Relaxed structures from a DFT study of the etch step (*N)2(*NH)ZrF + HF(g) + H2O(g) → (*N)2ZrF2···*NH2 + H2O(g) (HF adding across the Zr-N back bond (to *NH), with H2O as the proton's relay; Zr in place of the reacting Si atom; the site also has a dative bond to *NH) on β-Si3N4(0001) with 6.0 NH2 and 6.0 NH per nm²

They can include metastable forms, forms that only their symmetry keeps from distorting, and reference structures, such as a clean host or a free molecule. Many lattices were held, and may come from another functional. Learned potentials proposed many of the starting structures, and made any amorphous part.

A slab (2 F, 46 H, 68 N, 1 O, 44 Si and 1 Zr atoms), relaxed in r2SCAN+rVV10 with the first 60 atoms held:
162
Lattice="13.1581 0 0 -6.5791 11.3953 0 0 0 25" pbc="T T F"
H 10.907 0.976 6
H 6.859 1.361 6
H 1.971 1.461 6
H 4.328 4.775 6
H 0.28 5.159 6
H 8.55 5.26 6
H -2.251 8.573 6
H 6.859 8.958 6
H 1.971 9.058 6
H 4.546 1.866 6.36
H -0.657 2.727 6.36
H 9.269 3.005 6.359
H -2.033 5.664 6.36
H 5.922 6.525 6.36
H 2.689 6.803 6.359
H 4.546 9.463 6.36
H -0.657 10.323 6.36
H -3.89 10.602 6.359
N 8.772 0 7.197
Si 10.487 0.212 7.197
Si 7.731 1.379 7.197
Si 1.52 2.207 7.197
N -0.203 2.392 7.197
N 4.609 2.426 7.197
N 8.752 2.779 7.197
N 2.193 3.798 7.197
Si 3.908 4.011 7.197
Si 1.152 5.177 7.197
Si 8.099 6.006 7.197
N -1.97 6.225 7.197
N 6.376 6.191 7.197
N 2.173 6.577 7.197
N -4.386 7.597 7.197
Si -2.672 7.809 7.197
Si 7.731 8.975 7.197
Si 1.52 9.804 7.197
N -0.203 9.989 7.197
N 4.609 10.023 7.197
N -4.406 10.375 7.197
N 4.386 0 8.649
N 10.985 1.02 8.649
N 1.97 1.372 8.649
N 6.783 1.406 8.649
Si 5.059 1.591 8.649
Si -1.152 2.42 8.649
Si 9.251 3.586 8.649
N -2.193 3.799 8.649
N 4.406 4.818 8.649
N 0.203 5.205 8.649
N 8.549 5.171 8.649
Si -1.52 5.389 8.649
Si 5.427 6.218 8.649
Si 2.672 7.384 8.649
N 4.386 7.597 8.649
N -2.173 8.617 8.649
N 1.97 8.969 8.649
N 6.782 9.003 8.649
Si 5.059 9.188 8.649
Si -1.152 10.017 8.649
Si -3.908 11.183 8.649
N 8.761 0.014 10.132
Si 10.485 0.208 10.101
Si 7.726 1.405 10.11
Si 1.515 2.205 10.11
N -0.216 2.395 10.102
N 4.611 2.412 10.099
N 8.753 2.803 10.102
N 2.197 3.805 10.142
Si 3.915 4.003 10.109
Si 1.161 5.189 10.11
Si 8.087 6.001 10.1
N -1.952 6.209 10.099
N 6.365 6.195 10.089
N 2.179 6.598 10.101
N 8.775 7.583 10.131
Si -2.664 7.792 10.1
Si 7.739 8.967 10.094
Si 1.51 9.815 10.095
N -0.212 9.98 10.089
N 4.614 10.018 10.091
N -4.366 10.33 10.066
N 2 1.319 11.464
Si 2.676 7.427 11.55
Si -1.148 9.985 11.547
Si -3.892 11.168 11.494
N 10.966 1.012 11.555
N 6.773 1.447 11.573
Si 5.04 1.565 11.552
Si -1.143 2.394 11.576
Si 9.257 3.613 11.558
N 4.44 4.799 11.564
N 0.227 5.227 11.585
N 8.543 5.189 11.56
Si -1.499 5.382 11.563
Si 5.425 6.22 11.55
N 4.396 7.612 11.635
N -2.159 8.589 11.556
N 1.96 8.996 11.553
N 6.805 9.043 11.555
Si 5.083 9.201 11.551
N -2.177 11.359 11.622
N -2.182 3.796 11.654
N 4.394 2.382 12.934
N 8.749 2.748 12.946
N 6.441 6.269 12.918
N -0.153 10.005 12.936
N 4.561 10.063 12.933
Si 10.462 0.234 13.014
Si 7.719 1.388 13.023
N -0.193 2.332 12.994
Si 1.191 5.203 13.028
Si 8.128 6.059 13.003
N -2.035 6.24 12.95
N 2.186 6.595 12.957
Si -2.667 7.837 13.028
Si 7.727 9.021 13.027
Si 1.541 9.817 13.019
N -4.448 10.44 12.96
Si 3.951 4.062 13.059
N 8.753 0.018 13.177
N -4.376 7.655 13.172
N 2.269 3.924 13.282
Zr 1.803 1.929 13.437
H 9.503 2.697 13.631
H -2.548 5.619 13.584
H 2.974 6.517 13.603
H 6.093 6.938 13.605
H 4.161 9.428 13.624
H -0.554 10.619 13.641
H -0.717 2.827 13.71
H -3.721 10.43 13.679
H 4.693 1.917 13.788
H -0.677 5.74 14.339
N 6.724 1.393 14.445
N 8.692 5.228 14.413
N -2.218 8.728 14.429
N 6.727 8.924 14.431
N 2.117 9.018 14.436
N 10.872 1.094 14.469
H 8.395 4.269 14.532
N 4.539 4.851 14.451
N 0.205 5.25 14.501
H 5.503 5.125 14.552
H 1.851 8.055 14.581
H -1.24 8.887 14.619
H 6.062 9.672 14.568
H 11.859 1.154 14.678
H 6.366 2.286 14.764
F 2.65 1.029 14.989
H 7.118 0.898 15.234
H 0.363 3.857 15.175
H 0.717 5.773 15.21
H 10.356 0.753 15.271
H 4.055 4.667 15.323
H 8.61 5.751 15.276
H -2.733 8.508 15.271
H 7.239 8.737 15.285
H 2.081 9.557 15.29
O 0.798 2.973 15.555
H 0.194 2.552 16.175
H 1.993 3.671 16.294
F 2.636 4.266 16.702

A slab (2 F, 46 H, 68 N, 1 O, 44 Si and 1 Zr atoms), relaxed in r2SCAN+rVV10 with the first 60 atoms held:
162
Lattice="13.1581 0 0 -6.5791 11.3953 0 0 0 25" pbc="T T F"
H 10.907 0.976 6
H 6.859 1.361 6
H 1.971 1.461 6
H 4.328 4.775 6
H 0.28 5.159 6
H 8.55 5.26 6
H -2.251 8.573 6
H 6.859 8.958 6
H 1.971 9.058 6
H 4.546 1.866 6.36
H -0.657 2.727 6.36
H 9.269 3.005 6.359
H -2.033 5.664 6.36
H 5.922 6.525 6.36
H 2.689 6.803 6.359
H 4.546 9.463 6.36
H -0.657 10.323 6.36
H -3.89 10.602 6.359
N 8.772 0 7.197
Si 10.487 0.212 7.197
Si 7.731 1.379 7.197
Si 1.52 2.207 7.197
N -0.203 2.392 7.197
N 4.609 2.426 7.197
N 8.752 2.779 7.197
N 2.193 3.798 7.197
Si 3.908 4.011 7.197
Si 1.152 5.177 7.197
Si 8.099 6.006 7.197
N -1.97 6.225 7.197
N 6.376 6.191 7.197
N 2.173 6.577 7.197
N -4.386 7.597 7.197
Si -2.672 7.809 7.197
Si 7.731 8.975 7.197
Si 1.52 9.804 7.197
N -0.203 9.989 7.197
N 4.609 10.023 7.197
N -4.406 10.375 7.197
N 4.386 0 8.649
N 10.985 1.02 8.649
N 1.97 1.372 8.649
N 6.783 1.406 8.649
Si 5.059 1.591 8.649
Si -1.152 2.42 8.649
Si 9.251 3.586 8.649
N -2.193 3.799 8.649
N 4.406 4.818 8.649
N 0.203 5.205 8.649
N 8.549 5.171 8.649
Si -1.52 5.389 8.649
Si 5.427 6.218 8.649
Si 2.672 7.384 8.649
N 4.386 7.597 8.649
N -2.173 8.617 8.649
N 1.97 8.969 8.649
N 6.782 9.003 8.649
Si 5.059 9.188 8.649
Si -1.152 10.017 8.649
Si -3.908 11.183 8.649
N 8.768 0.02 10.141
Si 10.494 0.214 10.11
Si 7.727 1.407 10.113
Si 1.509 2.21 10.096
N -0.22 2.397 10.107
N 4.611 2.412 10.101
N 8.753 2.807 10.106
N 2.197 3.803 10.144
Si 3.914 4.004 10.11
Si 1.159 5.191 10.115
Si 8.083 5.998 10.101
N -1.951 6.211 10.098
N 6.36 6.189 10.094
N 2.183 6.595 10.098
N 8.771 7.579 10.131
Si -2.667 7.79 10.097
Si 7.736 8.96 10.094
Si 1.519 9.817 10.096
N -0.205 9.983 10.085
N 4.613 10.018 10.091
N -4.36 10.315 10.057
N 2.008 1.289 11.422
N -2.173 8.604 11.546
Si -1.139 9.98 11.54
Si -3.873 11.143 11.475
N 10.991 1.01 11.572
N 6.771 1.45 11.58
Si 5.038 1.563 11.551
Si -1.14 2.412 11.594
Si 9.258 3.624 11.56
N 4.431 4.792 11.576
N 0.233 5.222 11.581
N 8.539 5.194 11.565
Si -1.486 5.394 11.568
Si 5.419 6.215 11.557
Si 2.669 7.418 11.552
N 4.392 7.606 11.638
N 1.966 8.996 11.551
N 6.803 9.054 11.556
Si 5.076 9.196 11.551
N -2.168 11.354 11.615
N -2.182 3.807 11.664
N 4.35 2.357 12.94
N 8.737 2.752 12.943
N -2.03 6.274 12.93
N 6.44 6.271 12.924
N 2.161 6.584 12.944
N -0.148 9.995 12.929
N 4.553 10.055 12.932
Si 10.47 0.229 13.033
Si 7.724 1.378 13.027
N -0.178 2.372 13.016
Si 8.132 6.072 13.008
Si -2.672 7.849 13.02
Si 7.72 9.037 13.03
Si 1.546 9.805 13.024
N -4.437 10.459 12.963
Si 3.915 4.053 13.062
Si 1.152 5.203 13.075
N 8.757 0.01 13.183
N -4.381 7.674 13.171
N 2.238 3.904 13.313
Zr 1.802 1.897 13.355
H -0.436 3.161 13.624
H -2.419 5.644 13.631
H 2.894 6.586 13.65
H 6.099 6.958 13.6
H 4.159 9.416 13.624
H 9.457 2.787 13.659
H -3.683 10.386 13.651
H -0.576 10.556 13.659
H 4.783 1.96 13.775
N 6.728 1.421 14.45
N 0.146 5.174 14.449
N 8.685 5.247 14.424
N -2.23 8.751 14.425
N 6.722 8.945 14.431
N 2.098 9.004 14.445
N 10.949 0.99 14.517
H 11.634 1.735 14.466
N 4.556 4.804 14.453
H 5.503 5.141 14.515
H 8.337 4.31 14.579
H -0.595 5.837 14.597
H 1.762 8.072 14.646
H -1.246 8.839 14.64
H 6.028 9.669 14.555
H 6.462 2.331 14.809
F 2.217 1.062 15.132
H 7.024 0.833 15.218
H 10.204 1.215 15.164
H 0.369 4.613 15.257
H 4.093 4.661 15.337
H 8.654 5.79 15.277
H -2.755 8.508 15.255
H 7.219 8.775 15.296
H 2.162 9.573 15.278
H 12.387 0.319 15.722
H 0.782 0.373 15.942
F -0.198 2.909 16.318
O -0.076 0.439 16.406
H -0.133 1.937 16.461
